Relaxed structures: I4/mcm Hf2Ge(101) on P6/mmm YCu5(10-10)

3 cells of Hf2Ge(101) on 4 of YCu5(10-10), with [010] along [1-213]; the film is strained by +0.1% and −3.7% in the plane and +1.2% along its normal. The learned potential PET-MAD placed the film on the substrate, for up to three pairs of terminations. DFT then relaxed up to 6 Å on each side of the interface, with the rest of the substrate held and the rest of the film rigid, and the same atoms of each slab alone.

The interface (60 Cu, 18 Ge, 36 Hf and 12 Y atoms), relaxed in r2SCAN+rVV10:
126
Lattice="4.0101 4.9949 0 -8.0203 9.9897 0 0 0 38.4" pbc="T T F"
Y -0.002 2.497 7.385
Cu -2.009 4.994 7.37
Cu 2.001 4.994 7.37
Y -4.012 7.491 7.385
Y -0.002 7.491 7.385
Cu -6.019 9.989 7.37
Cu -2.009 9.989 7.37
Y -4.012 12.486 7.385
Cu -0.004 4.995 8.758
Cu 4.006 4.995 8.758
Cu -4.014 9.99 8.758
Cu -0.004 9.99 8.758
Cu -2.007 3.736 9.457
Cu 2.003 3.736 9.457
Cu -2.008 6.25 9.457
Cu 2.002 6.25 9.457
Cu -6.017 8.731 9.457
Cu -2.007 8.731 9.457
Cu -6.018 11.245 9.457
Cu -2.008 11.245 9.457
Cu -0.002 2.498 10.183
Cu -4.012 7.493 10.183
Cu -0.002 7.493 10.183
Cu -4.012 12.488 10.183
Y 0.001 0.003 11.611
Cu 2.004 2.496 11.612
Y -4.01 4.998 11.611
Y 0.001 4.998 11.611
Cu -2.006 7.491 11.612
Cu 2.004 7.491 11.612
Y -4.01 9.992 11.611
Cu -2.006 12.486 11.612
Cu 0 2.497 13.027
Cu -4.01 7.492 13.027
Cu 0 7.492 13.027
Cu -4.01 12.487 13.027
Cu -2.005 3.746 13.748
Cu 2.005 3.746 13.748
Cu -2.005 6.244 13.748
Cu 2.005 6.244 13.748
Cu -6.015 8.741 13.748
Cu -2.005 8.741 13.748
Cu -6.015 11.238 13.748
Cu -2.005 11.238 13.748
Cu 0.004 9.975 14.449
Cu -0.003 4.994 14.494
Cu -4.007 9.982 14.486
Cu -4.001 14.956 14.483
Y -4.06 7.421 15.807
Y -0.012 7.534 15.822
Y 0.022 2.495 15.941
Cu 2.038 4.947 15.898
Cu -2.01 5.135 15.914
Cu -6.025 9.986 15.903
Cu -1.991 9.979 15.9
Y -4.067 12.402 16.026
Cu 0.096 5.139 17.332
Cu -3.925 9.748 17.328
Cu -0.045 9.987 17.411
Cu -4.04 14.91 17.385
Cu -1.924 3.785 17.827
Cu -5.993 8.549 17.84
Cu 2.166 6.386 17.879
Cu 1.869 3.519 17.98
Cu -6.012 11.117 18.085
Cu -2.151 11.146 18.08
Cu -1.893 6.306 18.202
Cu -4.074 7.356 18.521
Cu 0.176 7.553 18.564
Cu -1.87 8.922 19.04
Cu -0.417 4.457 19.567
Cu -7.242 9.486 19.597
Ge -4.553 12.513 19.944
Hf -3.482 4.91 20.047
Hf -4.498 9.825 19.981
Hf 2.097 4.957 20.146
Ge -1.896 2.634 20.273
Hf 0.773 1.998 20.582
Ge -3.121 7.523 20.589
Hf -1.93 11.959 20.706
Hf -0.562 6.85 20.933
Hf -0.551 4.342 22.244
Hf -7.228 9.398 22.18
Hf -1.876 9.41 22.178
Ge 2.137 3.595 22.473
Ge -4.551 8.606 22.498
Ge 0.801 8.623 22.514
Hf -4.402 11.331 22.784
Hf 2.25 6.338 22.89
Hf -3.086 6.301 22.976
Hf 0.729 1.924 24.186
Hf -0.599 6.915 24.224
Hf -1.959 11.919 24.193
Ge 0.881 4.623 24.593
Ge -5.814 9.642 24.573
Ge -0.492 9.611 24.605
Hf -4.492 13.857 24.947
Hf -1.82 3.866 24.973
Hf -3.167 8.872 24.962
Hf -3.139 6.369 26.304
Hf 2.208 6.369 26.304
Hf -4.476 11.364 26.304
Ge -0.468 5.606 26.677
Ge -7.151 10.601 26.677
Ge -1.804 10.601 26.677
Hf 0.999 3.318 27.06
Hf -5.684 8.312 27.06
Hf -0.337 8.312 27.06
Hf -1.876 3.91 28.386
Hf -3.212 8.905 28.386
Hf -4.549 13.899 28.386
Ge -0.424 1.625 28.717
Ge -1.76 6.62 28.717
Ge -3.097 11.614 28.717
Hf -4.422 5.849 29.165
Hf 0.925 5.849 29.165
Hf -5.759 10.844 29.165
Hf 1.035 3.285 30.353
Hf -5.649 8.28 30.353
Hf -0.302 8.28 30.353
Ge -1.698 2.626 31.035
Ge -3.035 7.62 31.035
Ge -4.372 12.615 31.035
Hf -1.651 5.278 31.074
Hf 3.696 5.278 31.074
Hf -2.988 10.273 31.074

The strained slab of I4/mcm Hf2Ge(101) alone (18 Ge and 36 Hf atoms), relaxed in r2SCAN+rVV10:
54
Lattice="4.0101 4.9949 0 -8.0203 9.9897 0 0 0 24" pbc="T T F"
Ge -1.878 2.603 6.583
Hf -3.406 4.916 6.58
Hf 1.94 4.916 6.58
Ge -3.215 7.598 6.583
Hf -4.745 9.91 6.58
Ge -4.551 12.593 6.583
Hf 0.733 1.904 7.282
Hf -0.603 6.899 7.282
Hf -1.94 11.894 7.282
Hf -0.523 4.339 8.469
Hf -7.206 9.334 8.469
Hf -1.859 9.334 8.47
Ge 2.167 3.566 8.91
Ge -4.517 8.561 8.91
Ge 0.83 8.561 8.91
Hf -3.064 6.28 9.237
Hf 2.282 6.28 9.237
Hf -4.401 11.275 9.237
Hf 0.733 1.888 10.573
Hf -0.603 6.882 10.573
Hf -1.94 11.877 10.573
Ge 0.865 4.586 10.938
Ge -5.819 9.581 10.938
Ge -0.472 9.581 10.938
Hf -1.825 3.846 11.345
Hf -3.162 8.841 11.345
Hf -4.499 13.835 11.345
Hf -3.123 6.334 12.663
Hf 2.223 6.334 12.663
Hf -4.46 11.329 12.663
Ge -0.452 5.572 13.036
Ge -7.136 10.566 13.036
Ge -1.789 10.566 13.036
Hf 1.015 3.283 13.419
Hf -5.669 8.278 13.419
Hf -0.322 8.278 13.419
Hf -1.86 3.875 14.745
Hf -3.197 8.87 14.745
Hf -4.534 13.865 14.745
Ge -0.408 1.59 15.075
Ge -1.745 6.585 15.075
Ge -3.082 11.58 15.075
Hf -4.406 5.815 15.523
Hf 0.941 5.815 15.523
Hf -5.743 10.809 15.523
Hf 1.05 3.251 16.712
Hf -5.633 8.245 16.712
Hf -0.286 8.245 16.712
Ge -1.682 2.591 17.393
Hf -1.636 5.244 17.433
Hf 3.711 5.244 17.433
Ge -3.019 7.586 17.393
Hf -2.972 10.239 17.433
Ge -4.356 12.581 17.393

The interface (60 Cu, 18 Ge, 36 Hf and 12 Y atoms), relaxed in r2SCAN+rVV10:
126
Lattice="4.0101 4.9949 0 -8.0203 9.9897 0 0 0 38.4" pbc="T T F"
Cu -0.005 4.995 7.085
Cu 4.005 4.995 7.085
Cu -4.015 9.989 7.085
Cu -0.005 9.989 7.085
Cu -2.009 3.792 7.775
Cu 2.001 3.793 7.775
Cu -2.009 6.199 7.775
Cu 2.001 6.199 7.775
Cu -6.02 8.787 7.775
Cu -2.009 8.787 7.775
Cu -6.019 11.194 7.775
Cu -2.009 11.194 7.775
Cu -0.004 2.498 8.261
Cu -4.014 7.493 8.261
Cu -0.004 7.493 8.261
Cu -4.014 12.488 8.261
Cu -2.007 2.499 9.836
Cu 2.003 2.499 9.836
Y -0.007 4.997 9.805
Y 4.003 4.997 9.805
Cu -6.017 7.494 9.836
Cu -2.007 7.494 9.836
Y -4.017 9.992 9.805
Y -0.007 9.992 9.805
Cu 0 2.498 11.274
Cu -4.01 7.493 11.274
Cu 0 7.493 11.274
Cu -4.01 12.488 11.274
Cu -2.005 3.746 11.967
Cu 2.005 3.746 11.967
Cu -2.005 6.244 11.967
Cu 2.005 6.244 11.967
Cu -6.015 8.741 11.967
Cu -2.005 8.741 11.967
Cu -6.015 11.238 11.967
Cu -2.005 11.238 11.967
Cu 0 0 12.688
Cu -4.01 4.995 12.688
Cu 0 4.995 12.688
Cu -4.01 9.99 12.688
Cu -1.968 5.01 14.143
Cu 1.978 5.007 14.148
Y -4.019 7.459 14.079
Y 0.007 7.489 14.13
Cu -6.039 9.986 14.086
Cu -1.984 9.99 14.084
Y -4.076 12.472 14.09
Y -0.026 2.53 14.198
Cu 3.971 4.959 15.448
Cu -4.036 9.986 15.444
Cu -3.959 4.994 15.597
Cu 0.082 5.047 15.646
Cu -6.048 8.661 16.174
Cu -2.021 8.743 16.167
Cu -2.02 11.203 16.215
Cu -1.906 3.803 16.296
Cu -1.908 6.254 16.322
Cu -6.113 11.2 16.265
Cu 2.002 3.701 16.355
Cu 2.095 6.316 16.408
Cu -3.982 7.357 16.859
Cu 0.067 7.68 16.962
Cu -4.035 12.26 16.956
Cu 0.014 2.575 17.299
Y -4.19 9.675 18.18
Y -3.937 14.742 18.178
Cu -1.961 7.585 18.342
Cu -2.059 12.47 18.438
Y -0.486 10.137 18.518
Cu -2.12 3.033 18.627
Y 0.272 5.349 18.563
Cu -5.902 12.255 18.572
Hf -3.67 11.534 20.421
Hf -2.411 6.358 20.532
Hf 2.823 6.359 20.509
Ge -2.326 9.062 20.535
Ge -0.966 3.993 20.711
Ge -3.539 14.14 20.844
Hf 1.745 3.353 21.031
Hf 0.344 8.225 21.086
Hf -4.976 8.289 21.111
Hf -0.932 10.747 22.408
Hf 0.383 5.744 22.457
Hf -6.263 10.835 22.5
Ge -2.295 4.956 22.842
Ge -3.602 10.019 22.787
Ge 3.077 4.99 22.86
Hf -0.81 2.705 23.215
Hf -2.167 7.712 23.159
Hf -3.467 12.714 23.221
Hf 1.656 3.316 24.539
Hf -5.01 8.323 24.519
Hf 0.3 8.301 24.518
Ge -3.559 6.013 24.884
Ge 1.778 6.017 24.908
Ge -4.879 11.014 24.901
Hf -0.898 5.26 25.272
Hf -7.569 10.267 25.278
Hf -2.225 10.26 25.264
Hf -0.865 2.762 26.613
Hf -2.202 7.757 26.613
Hf -3.539 12.752 26.613
Ge -4.878 6.994 26.986
Ge 0.469 6.995 26.986
Ge -6.214 11.989 26.986
Hf -3.41 4.706 27.369
Hf 1.936 4.706 27.369
Hf -4.747 9.701 27.369
Hf -0.939 5.298 28.695
Hf -7.622 10.293 28.695
Hf -2.275 10.293 28.695
Ge 0.513 3.013 29.025
Ge -6.17 8.008 29.025
Ge -0.823 8.008 29.025
Hf -3.485 7.237 29.473
Hf 1.862 7.238 29.473
Hf -4.821 12.232 29.473
Hf -3.375 4.673 30.662
Hf 1.972 4.673 30.662
Hf -4.712 9.668 30.662
Ge -0.761 4.014 31.343
Ge -2.098 9.009 31.343
Ge -3.434 14.004 31.343
Hf 0.623 1.672 31.383
Hf -0.714 6.667 31.383
Hf -2.051 11.662 31.383
